Relaxed structures from a DFT study of S substituting for Al at the metastable form of the coincidence interface of NiAl(110) with N-terminated wurtzite AlN(000-1)

They can include metastable forms and reference structures, such as a clean host or a free molecule. Learned potentials proposed many of the starting structures, and made any amorphous part.

A slab (Al97N44Ni54S, net moment 6.8 μB), relaxed in r2SCAN with the first 38 atoms held:
196
Lattice="0 8.0993 0 -11.4542 0 0 0 0 35.63" pbc="T T F"
N -9.821 0.411 13.834
N -4.625 1.876 13.835
N -7.736 2.589 13.781
N -10.871 3.323 13.76
N -2.55 4.084 13.802
N -5.661 4.83 13.828
N -8.753 5.549 13.825
N -0.423 6.28 13.809
N -3.589 7.029 13.772
N -6.723 7.764 13.758
N -1.492 1.144 13.863
Al -2.197 5.852 14.303
Al -3.248 0.661 14.429
Al -6.376 1.395 14.372
Al -9.485 2.189 14.405
Al -10.5 5.042 14.375
Al -5.342 6.616 14.374
Al -1.157 2.929 14.454
Al -4.289 3.638 14.496
Al -7.391 4.315 14.469
Al -8.442 7.317 14.474
Al -0.1 8.026 14.504
Ni -9.312 3.598 16.742
Ni -6.408 7.71 16.663
Ni -3.569 7.716 16.778
Al -7.868 1.613 16.922
Al -4.984 1.639 16.898
Al -2.144 1.629 16.937
Ni -6.478 3.649 16.888
Ni -0.73 3.635 16.87
Ni -3.63 3.664 16.94
Ni -9.245 7.667 16.92
Al -10.753 1.602 16.951
Al -10.72 5.675 17.004
Al -7.865 5.667 16.959
Al -5.024 5.658 16.972
Al -2.141 5.668 17.018
Ni -0.677 7.699 16.954
N -6.366 1.449 6.546
N -4.283 3.671 6.54
N -10.532 5.139 6.515
N -0.119 8.079 6.5
N -3.243 0.729 6.624
N -9.49 2.199 6.629
N -1.164 2.924 6.631
N -7.407 4.399 6.618
N -2.197 5.879 6.64
N -5.323 6.611 6.552
N -8.447 7.353 6.626
Al -9.89 0.412 6.948
Al -1.443 1.11 6.947
Al -4.662 1.942 6.921
Al -5.611 4.864 6.919
Al -0.391 6.337 6.904
Al -6.647 7.802 6.928
Al -7.695 2.593 6.961
Al -10.859 3.44 6.965
Al -2.587 4.093 6.974
Al -8.841 5.565 6.952
Al -3.629 7.045 6.976
N -9.813 0.405 8.892
N -1.506 1.153 8.891
N -4.601 1.864 8.894
N -7.754 2.627 8.901
N -10.869 3.333 8.909
N -2.522 4.093 8.911
N -5.671 4.809 8.892
N -8.77 5.562 8.895
N -0.459 6.295 8.902
N -3.558 7.034 8.92
N -6.716 7.764 8.903
Al -3.238 0.702 9.441
Al -6.358 1.427 9.38
Al -9.488 2.158 9.433
Al -1.162 2.898 9.439
Al -4.287 3.633 9.395
Al -7.402 4.382 9.434
Al -10.53 5.114 9.389
Al -2.183 5.85 9.441
Al -5.333 6.575 9.381
Al -8.447 7.32 9.43
Al -0.121 8.058 9.394
N -6.363 1.452 11.326
N -9.49 2.177 11.346
N -4.291 3.659 11.337
N -10.521 5.129 11.338
N -5.331 6.599 11.326
N -8.465 7.338 11.348
N -0.123 8.087 11.344
N -3.239 0.723 11.365
N -1.17 2.917 11.353
N -7.407 4.394 11.354
N -2.197 5.866 11.37
Al -6.712 7.788 11.837
Al -9.833 0.425 11.902
Al -1.493 1.164 11.92
Al -4.625 1.906 11.886
Al -7.742 2.629 11.862
Al -10.872 3.365 11.854
Al -2.551 4.099 11.882
Al -5.661 4.844 11.888
Al -8.776 5.579 11.893
Al -0.437 6.321 11.871
Al -3.59 7.057 11.851
Al -10.715 3.633 18.892
Al -7.884 3.632 18.89
Al -5.026 3.645 18.93
Al -2.145 3.646 18.925
Al -10.714 7.69 18.94
Al -7.832 7.692 18.891
Al -5.023 7.705 18.855
Al -2.169 7.701 18.912
Ni -9.283 1.591 18.954
Ni -6.434 1.634 18.955
Ni -3.598 1.637 18.982
Ni -0.717 1.614 18.976
Ni -9.268 5.665 18.991
Ni -6.446 5.654 18.994
Ni -3.608 5.677 18.968
Ni -0.698 5.671 18.975
Ni -9.29 3.638 20.931
Ni -0.702 3.639 20.934
Ni -6.435 7.694 20.935
Ni -3.597 7.699 20.936
Al -10.72 1.618 20.966
Al -7.862 1.616 20.972
Al -5.019 1.618 20.979
Al -2.152 1.619 20.972
Ni -6.448 3.644 20.968
Ni -3.587 3.646 20.969
Al -10.726 5.667 20.976
Al -7.867 5.669 20.988
Al -5.012 5.674 20.979
Al -2.146 5.673 20.97
Ni -9.279 7.694 20.967
Ni -0.713 7.699 20.959
Ni -9.289 1.614 22.989
Ni -6.448 1.629 23.008
Ni -3.589 1.621 22.997
Ni -0.702 1.613 22.968
Al -10.719 3.641 22.981
Al -7.885 3.641 22.996
Al -5.02 3.644 22.993
Al -2.13 3.645 22.971
Ni -9.297 5.678 22.993
Ni -6.442 5.655 22.99
Ni -3.58 5.665 22.984
Ni -0.705 5.676 22.992
Al -10.718 7.698 22.988
Al -7.857 7.697 23.009
Al -5.025 7.694 22.995
Al -2.153 7.694 22.982
Al -10.716 1.62 24.995
Al -7.883 1.617 25.047
Al -5.034 1.62 25.027
Al -2.132 1.619 24.984
Ni -6.476 3.645 25.037
Ni -3.569 3.643 24.978
Ni -0.694 3.638 25.004
Al -10.733 5.67 24.988
Al -7.86 5.673 25
Al -5.009 5.676 25.006
Al -2.139 5.675 24.994
Ni -3.602 7.702 25.018
Ni -0.685 7.702 25.006
Ni -9.284 3.644 25.068
Ni -9.28 7.694 25.067
Ni -6.459 7.699 25.094
Ni -9.309 5.68 26.944
Ni -9.328 1.603 27.019
Ni -3.561 1.604 26.974
Ni -0.697 1.624 26.993
Al -4.967 3.648 26.97
Al -10.707 3.661 27.045
Al -2.155 3.662 26.988
Ni -6.428 5.662 26.988
Ni -3.566 5.699 27
Ni -0.684 5.675 27.026
Al -2.136 7.689 26.976
Ni -6.478 1.644 27.058
Al -10.694 7.677 27.056
Al -5.058 7.709 27.119
Al -7.897 3.636 27.192
Al -7.863 7.677 27.217
S -10.912 1.626 28.894
Ni -0.768 3.605 28.884
Ni -6.204 3.71 28.889
Ni -3.533 3.671 28.927
Ni -7.967 5.492 28.854
Ni -3.492 7.698 28.912
Ni -0.762 7.75 28.888
Al -4.971 1.63 29.037
Al -10.633 5.666 29.002
Al -2.215 1.635 29.139
Al -4.994 5.73 29.072
Al -2.09 5.678 29.126

A slab (Al97N44Ni54S, net moment 6.8 μB), relaxed in r2SCAN with the first 38 atoms held:
196
Lattice="0 8.0993 0 -11.4542 0 0 0 0 35.63" pbc="T T F"
N -9.821 0.411 13.834
N -4.625 1.876 13.835
N -7.736 2.589 13.781
N -10.871 3.323 13.76
N -2.55 4.084 13.802
N -5.661 4.83 13.828
N -8.753 5.549 13.825
N -0.423 6.28 13.809
N -3.589 7.029 13.772
N -6.723 7.764 13.758
N -1.492 1.144 13.863
Al -2.197 5.852 14.303
Al -3.248 0.661 14.429
Al -6.376 1.395 14.372
Al -9.485 2.189 14.405
Al -10.5 5.042 14.375
Al -5.342 6.616 14.374
Al -1.157 2.929 14.454
Al -4.289 3.638 14.496
Al -7.391 4.315 14.469
Al -8.442 7.317 14.474
Al -0.1 8.026 14.504
Ni -9.312 3.598 16.742
Ni -6.408 7.71 16.663
Ni -3.569 7.716 16.778
Al -7.868 1.613 16.922
Al -4.984 1.639 16.898
Al -2.144 1.629 16.937
Ni -6.478 3.649 16.888
Ni -0.73 3.635 16.87
Ni -3.63 3.664 16.94
Ni -9.245 7.667 16.92
Al -10.753 1.602 16.951
Al -10.72 5.675 17.004
Al -7.865 5.667 16.959
Al -5.024 5.658 16.972
Al -2.141 5.668 17.018
Ni -0.677 7.699 16.954
N -6.367 1.45 6.546
N -4.283 3.671 6.541
N -10.532 5.139 6.515
N -0.119 8.079 6.5
N -3.243 0.728 6.624
N -9.49 2.199 6.629
N -1.165 2.924 6.631
N -7.407 4.399 6.619
N -2.197 5.879 6.639
N -5.324 6.611 6.552
N -8.446 7.353 6.626
Al -9.891 0.412 6.948
Al -1.443 1.11 6.947
Al -4.662 1.941 6.921
Al -5.61 4.864 6.919
Al -0.391 6.337 6.904
Al -6.646 7.802 6.928
Al -7.696 2.593 6.961
Al -10.859 3.439 6.965
Al -2.588 4.093 6.974
Al -8.842 5.564 6.952
Al -3.629 7.044 6.976
N -9.813 0.405 8.892
N -1.506 1.153 8.891
N -4.601 1.864 8.894
N -7.755 2.628 8.901
N -10.869 3.333 8.909
N -2.522 4.093 8.912
N -5.671 4.809 8.892
N -8.769 5.562 8.896
N -0.459 6.295 8.901
N -3.558 7.034 8.92
N -6.716 7.764 8.903
Al -3.238 0.702 9.441
Al -6.358 1.428 9.38
Al -9.488 2.158 9.433
Al -1.162 2.898 9.439
Al -4.287 3.632 9.395
Al -7.402 4.382 9.434
Al -10.53 5.114 9.389
Al -2.183 5.85 9.442
Al -5.333 6.575 9.38
Al -8.447 7.32 9.431
Al -0.121 8.058 9.394
N -6.363 1.452 11.326
N -9.49 2.177 11.346
N -4.291 3.659 11.337
N -10.521 5.129 11.337
N -5.331 6.599 11.326
N -8.465 7.338 11.348
N -0.123 8.087 11.344
N -3.239 0.724 11.365
N -1.17 2.917 11.352
N -7.407 4.394 11.354
N -2.197 5.866 11.37
Al -6.712 7.788 11.837
Al -9.833 0.425 11.903
Al -1.494 1.164 11.92
Al -4.625 1.907 11.886
Al -7.742 2.629 11.862
Al -10.872 3.365 11.854
Al -2.551 4.099 11.882
Al -5.661 4.844 11.889
Al -8.776 5.579 11.894
Al -0.437 6.321 11.871
Al -3.59 7.057 11.851
Ni -6.434 1.635 18.95
Al -10.714 3.633 18.891
Al -7.886 3.632 18.89
Al -5.028 3.646 18.931
Al -2.143 3.646 18.926
Al -10.714 7.691 18.939
Al -7.833 7.693 18.89
Al -5.024 7.705 18.855
Al -2.168 7.702 18.912
Ni -9.284 1.591 18.955
Ni -3.598 1.638 18.979
Ni -0.716 1.615 18.98
Ni -9.267 5.666 18.992
Ni -6.45 5.654 18.999
Ni -3.609 5.678 18.973
Ni -0.696 5.671 18.971
Ni -9.292 3.641 20.935
Ni -0.696 3.645 20.933
Ni -6.441 7.693 20.933
Ni -3.597 7.701 20.933
Al -10.721 1.618 20.968
Al -7.868 1.616 20.969
Al -5.023 1.62 20.973
Al -2.145 1.621 20.973
Ni -6.454 3.644 20.969
Ni -3.586 3.646 20.969
Al -10.722 5.668 20.978
Al -7.87 5.669 20.994
Al -5.017 5.674 20.985
Al -2.144 5.674 20.965
Ni -9.28 7.691 20.968
Ni -0.707 7.696 20.959
Ni -9.296 1.618 22.99
Ni -6.459 1.631 22.996
Ni -3.591 1.622 22.976
Ni -0.684 1.613 22.987
Al -10.717 3.649 22.989
Al -7.892 3.644 23.003
Al -5.024 3.644 22.988
Al -2.122 3.643 22.966
Ni -9.298 5.679 23.009
Ni -6.46 5.657 23.004
Ni -3.57 5.666 22.978
Ni -0.7 5.678 22.981
Al -10.714 7.692 22.994
Al -7.865 7.697 23.014
Al -5.03 7.696 22.986
Al -2.146 7.696 22.976
Al -10.703 1.621 25.015
Al -7.873 1.619 25.032
Al -5.039 1.62 25.012
Al -2.145 1.615 24.956
Ni -3.561 3.634 24.965
Ni -0.688 3.64 25.012
Ni -6.484 3.657 25.035
Al -10.731 5.668 25.017
Al -4.993 5.673 24.966
Al -2.131 5.674 24.992
Ni -3.599 7.706 24.998
Ni -0.677 7.698 25.01
Ni -9.291 3.654 25.087
Al -7.899 5.674 25.055
Ni -9.286 7.688 25.084
Ni -6.468 7.693 25.081
Ni -6.346 5.663 26.913
Ni -6.488 1.644 27.049
Ni -3.553 1.601 26.959
Ni -0.745 1.619 26.951
Al -4.965 3.631 26.952
Al -2.165 3.646 26.985
Ni -3.59 5.697 26.99
Ni -0.707 5.67 27.029
Al -2.145 7.696 26.966
Ni -9.275 1.606 27.054
Al -10.712 3.606 27.072
Ni -9.4 5.679 27.094
Al -10.7 7.732 27.079
Al -5.052 7.721 27.087
Al -7.893 3.666 27.203
Al -7.861 7.659 27.214
Ni -7.638 5.57 28.812
Ni -6.17 3.621 28.892
Ni -3.556 3.648 28.92
Ni -0.803 3.699 28.905
S -10.939 5.658 28.946
Ni -0.795 7.634 28.904
Ni -3.51 7.701 28.897
Al -10.87 1.617 28.965
Al -4.932 1.585 29.035
Al -2.138 1.624 29.131
Al -5.063 5.73 29.059
Al -2.268 5.666 29.144

A slab (Al97N44Ni54S, net moment 6.8 μB), relaxed in r2SCAN with the first 38 atoms held:
196
Lattice="0 8.0993 0 -11.4542 0 0 0 0 35.63" pbc="T T F"
N -9.821 0.411 13.834
N -4.625 1.876 13.835
N -7.736 2.589 13.781
N -10.871 3.323 13.76
N -2.55 4.084 13.802
N -5.661 4.83 13.828
N -8.753 5.549 13.825
N -0.423 6.28 13.809
N -3.589 7.029 13.772
N -6.723 7.764 13.758
N -1.492 1.144 13.863
Al -2.197 5.852 14.303
Al -3.248 0.661 14.429
Al -6.376 1.395 14.372
Al -9.485 2.189 14.405
Al -10.5 5.042 14.375
Al -5.342 6.616 14.374
Al -1.157 2.929 14.454
Al -4.289 3.638 14.496
Al -7.391 4.315 14.469
Al -8.442 7.317 14.474
Al -0.1 8.026 14.504
Ni -9.312 3.598 16.742
Ni -6.408 7.71 16.663
Ni -3.569 7.716 16.778
Al -7.868 1.613 16.922
Al -4.984 1.639 16.898
Al -2.144 1.629 16.937
Ni -6.478 3.649 16.888
Ni -0.73 3.635 16.87
Ni -3.63 3.664 16.94
Ni -9.245 7.667 16.92
Al -10.753 1.602 16.951
Al -10.72 5.675 17.004
Al -7.865 5.667 16.959
Al -5.024 5.658 16.972
Al -2.141 5.668 17.018
Ni -0.677 7.699 16.954
N -6.366 1.45 6.546
N -4.283 3.671 6.541
N -10.532 5.139 6.515
N -0.119 8.079 6.5
N -3.243 0.728 6.623
N -9.49 2.199 6.629
N -1.164 2.924 6.631
N -7.407 4.399 6.618
N -2.197 5.879 6.64
N -5.324 6.611 6.553
N -8.446 7.353 6.626
Al -9.89 0.412 6.948
Al -1.443 1.11 6.947
Al -4.662 1.942 6.921
Al -5.611 4.864 6.919
Al -0.391 6.337 6.904
Al -6.646 7.802 6.928
Al -7.696 2.593 6.961
Al -10.859 3.439 6.965
Al -2.587 4.093 6.974
Al -8.841 5.564 6.952
Al -3.629 7.045 6.977
N -9.813 0.405 8.892
N -1.506 1.153 8.892
N -4.601 1.864 8.894
N -7.754 2.628 8.901
N -10.869 3.333 8.91
N -2.522 4.093 8.912
N -5.671 4.809 8.892
N -8.77 5.562 8.896
N -0.459 6.295 8.902
N -3.558 7.034 8.92
N -6.716 7.764 8.903
Al -3.238 0.702 9.441
Al -6.358 1.428 9.38
Al -9.488 2.158 9.433
Al -1.162 2.898 9.439
Al -4.287 3.632 9.395
Al -7.402 4.382 9.434
Al -10.53 5.114 9.389
Al -2.183 5.85 9.442
Al -5.333 6.575 9.38
Al -8.447 7.32 9.43
Al -0.121 8.058 9.394
N -6.363 1.452 11.326
N -9.49 2.177 11.346
N -4.291 3.659 11.337
N -10.521 5.129 11.338
N -5.331 6.599 11.326
N -8.465 7.338 11.348
N -0.123 8.086 11.344
N -3.239 0.723 11.365
N -1.17 2.917 11.353
N -7.407 4.394 11.354
N -2.196 5.866 11.37
Al -6.712 7.788 11.837
Al -9.833 0.425 11.903
Al -1.493 1.164 11.92
Al -4.625 1.907 11.886
Al -7.742 2.629 11.862
Al -10.872 3.365 11.854
Al -2.551 4.099 11.882
Al -5.661 4.844 11.889
Al -8.776 5.579 11.893
Al -0.437 6.321 11.871
Al -3.59 7.057 11.851
Al -10.715 3.632 18.893
Al -7.884 3.631 18.891
Al -5.026 3.645 18.93
Al -2.146 3.645 18.926
Al -10.715 7.69 18.942
Al -7.832 7.692 18.891
Al -5.023 7.704 18.853
Al -2.169 7.7 18.912
Ni -9.282 1.59 18.956
Ni -6.433 1.634 18.951
Ni -3.598 1.636 18.98
Ni -0.719 1.613 18.982
Ni -9.266 5.664 18.989
Ni -6.447 5.654 18.997
Ni -3.61 5.677 18.969
Ni -0.699 5.67 18.968
Ni -9.286 3.639 20.933
Ni -0.705 3.638 20.934
Ni -6.434 7.696 20.932
Ni -3.602 7.701 20.936
Al -10.722 1.616 20.968
Al -7.86 1.615 20.973
Al -5.019 1.617 20.977
Al -2.154 1.618 20.975
Ni -6.445 3.642 20.968
Ni -3.592 3.642 20.971
Al -10.724 5.664 20.97
Al -7.859 5.667 20.99
Al -5.014 5.673 20.984
Al -2.155 5.671 20.963
Ni -9.274 7.689 20.969
Ni -0.715 7.695 20.963
Ni -9.288 1.61 22.992
Ni -6.435 1.624 23.001
Ni -3.598 1.618 22.997
Ni -0.708 1.608 22.984
Al -10.72 3.642 22.967
Al -7.873 3.638 22.998
Al -5.021 3.637 23.006
Al -2.141 3.641 22.967
Ni -9.284 5.672 22.992
Ni -6.435 5.651 23.008
Ni -3.592 5.66 22.992
Ni -0.718 5.674 22.963
Al -10.717 7.689 22.976
Al -7.847 7.691 23.009
Al -5.026 7.691 23.006
Al -2.165 7.69 22.98
Al -10.718 1.615 24.993
Al -7.862 1.612 25.01
Al -2.154 1.612 24.989
Ni -9.294 3.647 25.042
Ni -3.571 3.631 24.988
Ni -0.697 3.627 24.974
Al -10.752 5.665 24.963
Al -7.862 5.667 25.021
Al -5.004 5.67 25.031
Al -2.143 5.669 24.984
Ni -9.287 7.681 25.044
Ni -3.602 7.699 25.028
Ni -0.688 7.704 24.977
Al -5.019 1.611 25.063
Ni -6.464 3.637 25.062
Ni -6.458 7.69 25.113
Ni -0.695 1.613 26.947
Ni -9.388 5.671 26.922
Ni -9.295 1.597 26.961
Ni -3.504 1.604 27.041
Al -4.955 3.64 26.996
Al -2.117 3.647 26.975
Ni -6.41 5.659 27.019
Ni -3.532 5.696 27.047
Ni -0.703 5.673 26.971
Al -2.106 7.692 26.966
Ni -6.536 1.642 27.067
Al -10.723 3.634 27.063
Al -10.703 7.693 27.081
Al -5.053 7.711 27.123
Al -7.945 3.652 27.181
Al -7.9 7.653 27.22
Ni -8.017 5.542 28.818
Al -10.795 1.621 28.938
Ni -3.466 3.572 28.945
Ni -0.764 3.623 28.904
Ni -6.276 3.763 28.873
Ni -0.765 7.717 28.907
Ni -3.455 7.761 28.93
Al -5.155 1.66 29.01
Al -10.704 5.657 29.019
Al -4.929 5.686 29.058
Al -2.107 5.665 29.121
S -3.08 1.582 29.94
